Relaxed structures: Fd-3m LaNi2(100) on I-42m Cu2WS4(001)

1 cell of LaNi2(100) on 1 of Cu2WS4(001), with [01-1] along [100]; the film is strained by +4.9% and +4.9% in the plane and −7.7% along its normal. The learned potential PET-MAD placed the film on the substrate, for up to three pairs of terminations. DFT then relaxed up to 6 Å on each side of the interface, with the rest of the substrate held and the rest of the film rigid, and the same atoms of each slab alone.

The interface (8 Cu, 7 La, 14 Ni, 16 S and 4 W atoms), relaxed in r2SCAN+rVV10:
49
Lattice="5.3975 0 0 0 5.3975 0 0 0 44.8" pbc="T T F"
S 1.407 1.408 6.598
S 3.988 3.987 6.598
Cu 2.697 0 7.897
Cu 0 2.694 7.9
W 2.698 2.698 7.885
S 3.982 1.41 9.183
S 1.409 3.984 9.183
S 1.288 1.288 11.716
S 4.109 4.109 11.716
W 0 0 13.004
Cu 2.699 0 13.004
Cu 0 2.699 13.004
S 4.109 1.288 14.293
S 1.288 4.109 14.293
S 1.411 1.411 16.768
S 3.987 3.987 16.768
Cu 2.699 0 18.056
Cu 0 2.699 18.056
W 2.699 2.699 18.056
S 3.987 1.411 19.345
S 1.411 3.987 19.345
S 1.331 1.333 21.776
S 4.062 4.023 21.779
W 0.013 5.367 22.954
Cu 2.698 5.358 22.995
Cu 5.342 2.647 23.064
S 1.296 4.108 24.428
S 4.218 1.202 24.574
La 1.517 1.4 25.861
Ni 1.469 4.094 26.535
La 4.311 4.105 28.245
Ni 1.634 0.12 28.34
Ni 1.638 2.636 28.331
Ni 0.117 1.377 29.68
Ni 3.159 1.376 29.685
La 1.629 4.066 30.584
Ni 4.334 2.824 31.254
Ni 4.336 5.32 31.257
La 1.635 1.369 32.18
Ni 0.21 4.068 33.042
Ni 3.06 4.068 33.037
La 4.332 1.374 33.796
Ni 1.639 2.86 34.614
Ni 1.639 5.266 34.623
Ni 0.387 1.368 36.015
Ni 2.883 1.374 36.033
La 4.325 4.092 36.114
Ni 4.348 1.588 37.836
La 1.597 1.545 38.285

The slab of I-42m Cu2WS4(001) alone (8 Cu, 16 S and 4 W atoms), relaxed in r2SCAN+rVV10:
28
Lattice="5.3975 0 0 0 5.3975 0 0 0 32" pbc="T T F"
S 1.407 1.408 7.067
S 3.988 3.987 7.067
Cu 2.697 0 8.366
Cu 0 2.694 8.37
W 2.698 2.698 8.354
S 3.982 1.41 9.652
S 1.409 3.984 9.652
S 1.288 1.288 12.185
S 4.109 4.109 12.185
W 0 0 13.473
Cu 2.699 0 13.473
Cu 0 2.699 13.473
S 4.109 1.288 14.762
S 1.288 4.109 14.762
S 1.411 1.411 17.237
S 3.987 3.987 17.237
Cu 2.699 0 18.526
Cu 0 2.699 18.526
W 2.699 2.699 18.526
S 3.987 1.411 19.814
S 1.411 3.987 19.814
S 1.287 1.287 22.334
S 4.114 4.114 22.334
W 0.001 0.002 23.633
Cu 2.7 0.001 23.619
Cu 0.001 2.7 23.618
S 4.107 1.293 24.915
S 1.293 4.107 24.915

The strained slab of Fd-3m LaNi2(100) alone (7 La and 14 Ni atoms), relaxed in r2SCAN+rVV10:
21
Lattice="5.3975 0 0 0 5.3975 0 0 0 25.6" pbc="T T F"
La 1.411 1.377 6.622
Ni 1.359 4.053 7.135
La 4.301 4.061 8.809
Ni 1.646 0.111 8.915
Ni 1.648 2.607 8.923
Ni 0.133 1.359 10.304
Ni 3.168 1.358 10.298
La 1.636 4.059 11.197
Ni 4.339 2.813 11.876
Ni 4.339 5.306 11.878
La 1.638 1.36 12.793
Ni 3.064 4.06 13.65
Ni 0.213 4.059 13.655
La 4.336 1.365 14.409
Ni 1.642 2.852 15.227
Ni 1.643 5.258 15.236
Ni 0.39 1.359 16.628
Ni 2.886 1.366 16.646
La 4.328 4.084 16.727
Ni 4.351 1.579 18.449
La 1.601 1.536 18.898

The interface (8 Cu, 7 La, 14 Ni, 16 S and 4 W atoms), relaxed in r2SCAN+rVV10:
49
Lattice="5.3975 0 0 0 5.3975 0 0 0 43.2" pbc="T T F"
S 1.407 1.408 6.627
S 3.988 3.987 6.627
Cu 2.697 0 7.926
Cu 0 2.694 7.929
W 2.698 2.698 7.914
S 3.982 1.41 9.212
S 1.409 3.984 9.212
S 1.288 1.288 11.745
S 4.109 4.109 11.745
W 0 0 13.033
Cu 2.699 0 13.033
Cu 0 2.699 13.033
S 4.109 1.288 14.322
S 1.288 4.109 14.322
S 1.411 1.411 16.797
S 3.987 3.987 16.797
Cu 2.699 0 18.085
Cu 0 2.699 18.085
W 2.699 2.699 18.085
S 3.987 1.411 19.374
S 1.411 3.987 19.374
S 1.322 1.303 21.844
S 4.078 4.032 21.828
Cu 2.654 5.282 23.036
W 5.379 0 23.085
Cu 0.074 2.726 23.09
S 3.96 1.317 24.348
S 1.215 4.266 24.697
Ni 0.097 0.695 25.681
Ni 2.502 0.784 25.806
La 3.915 3.539 26.129
Ni 1.202 2.119 27.416
Ni 1.25 4.707 27.355
La 3.919 0.82 28.212
Ni 2.629 3.448 29.003
Ni 5.212 3.452 28.991
La 1.223 0.711 29.813
Ni 3.93 2.089 30.736
Ni 3.926 4.785 30.73
La 1.228 3.434 31.572
Ni 2.6 0.737 32.408
Ni 5.253 0.737 32.407
La 3.927 3.437 33.248
Ni 1.227 1.979 34.111
Ni 1.228 4.896 34.109
La 3.929 0.735 34.938
Ni 2.51 3.438 35.616
Ni 5.337 3.441 35.617
La 1.232 0.744 36.633

The strained slab of Fd-3m LaNi2(100) alone (7 La and 14 Ni atoms), relaxed in r2SCAN+rVV10:
21
Lattice="5.3975 0 0 0 5.3975 0 0 0 24" pbc="T T F"
Ni 2.529 0.738 6.685
Ni 5.3 0.738 6.685
La 3.916 3.439 6.718
Ni 1.215 2.246 8.017
Ni 1.215 4.628 8.017
La 3.913 0.741 8.843
Ni 2.605 3.437 9.673
Ni 5.222 3.438 9.672
La 1.215 0.738 10.467
Ni 3.916 2.09 11.391
Ni 3.912 4.786 11.385
La 1.214 3.436 12.227
Ni 2.585 0.739 13.063
Ni 5.239 0.739 13.062
La 3.913 3.438 13.903
Ni 1.212 1.981 14.766
Ni 1.214 4.898 14.764
La 3.914 0.736 15.593
Ni 2.496 3.439 16.271
Ni 5.323 3.442 16.273
La 1.217 0.746 17.288

The interface (8 Cu, 7 La, 14 Ni, 16 S and 4 W atoms), relaxed in r2SCAN+rVV10:
49
Lattice="5.3975 0 0 0 5.3975 0 0 0 43.2" pbc="T T F"
S 1.407 1.408 6.674
S 3.988 3.987 6.674
Cu 2.697 0 7.973
Cu 0 2.694 7.977
W 2.698 2.698 7.961
S 3.982 1.41 9.26
S 1.409 3.984 9.26
S 1.288 1.288 11.792
S 4.109 4.109 11.792
W 0 0 13.081
Cu 2.699 0 13.081
Cu 0 2.699 13.081
S 4.109 1.288 14.369
S 1.288 4.109 14.369
S 1.411 1.411 16.844
S 3.987 3.987 16.844
Cu 2.699 0 18.133
Cu 0 2.699 18.133
W 2.699 2.699 18.133
S 3.987 1.411 19.421
S 1.411 3.987 19.421
S 4.005 4.022 21.815
S 1.317 1.358 21.903
W 5.291 0.018 23.015
Cu 2.495 5.124 22.988
Cu 5.319 2.713 23.092
S 4.285 1.311 24.67
S 0.979 4.239 24.71
La 1.662 1.584 25.683
Ni 0.733 4.198 26.908
Ni 3.215 4.174 27.166
La 4.467 1.479 27.718
Ni 1.806 0.253 28.559
Ni 1.786 2.736 28.57
La 4.535 4.169 29.43
Ni 0.491 1.484 30.292
Ni 3.178 1.489 30.295
La 1.845 4.194 31.127
Ni 4.547 0.148 31.969
Ni 4.543 2.844 31.962
La 1.848 1.493 32.846
Ni 0.43 4.191 33.666
Ni 3.262 4.192 33.668
La 4.546 1.495 34.455
Ni 1.847 0.013 35.279
Ni 1.849 2.966 35.276
La 4.55 4.194 36.531
Ni 0.504 1.488 36.641
Ni 3.189 1.489 36.641

The strained slab of Fd-3m LaNi2(100) alone (7 La and 14 Ni atoms), relaxed in r2SCAN+rVV10:
21
Lattice="5.3975 0 0 0 5.3975 0 0 0 24" pbc="T T F"
La 1.786 2.462 6.569
Ni 3.126 4.22 7.75
Ni 0.435 4.217 7.751
La 4.483 1.363 8.393
Ni 1.782 0.256 9.216
Ni 1.782 2.729 9.334
La 4.479 4.04 10.205
Ni 0.427 1.419 10.993
Ni 3.137 1.419 10.991
La 1.779 4.161 11.844
Ni 4.482 0.115 12.685
Ni 4.477 2.811 12.679
La 1.782 1.46 13.562
Ni 0.365 4.159 14.383
Ni 3.197 4.16 14.385
La 4.481 1.463 15.172
Ni 1.784 2.934 15.993
Ni 1.782 5.378 15.996
La 4.485 4.162 17.247
Ni 0.439 1.456 17.358
Ni 3.124 1.457 17.358
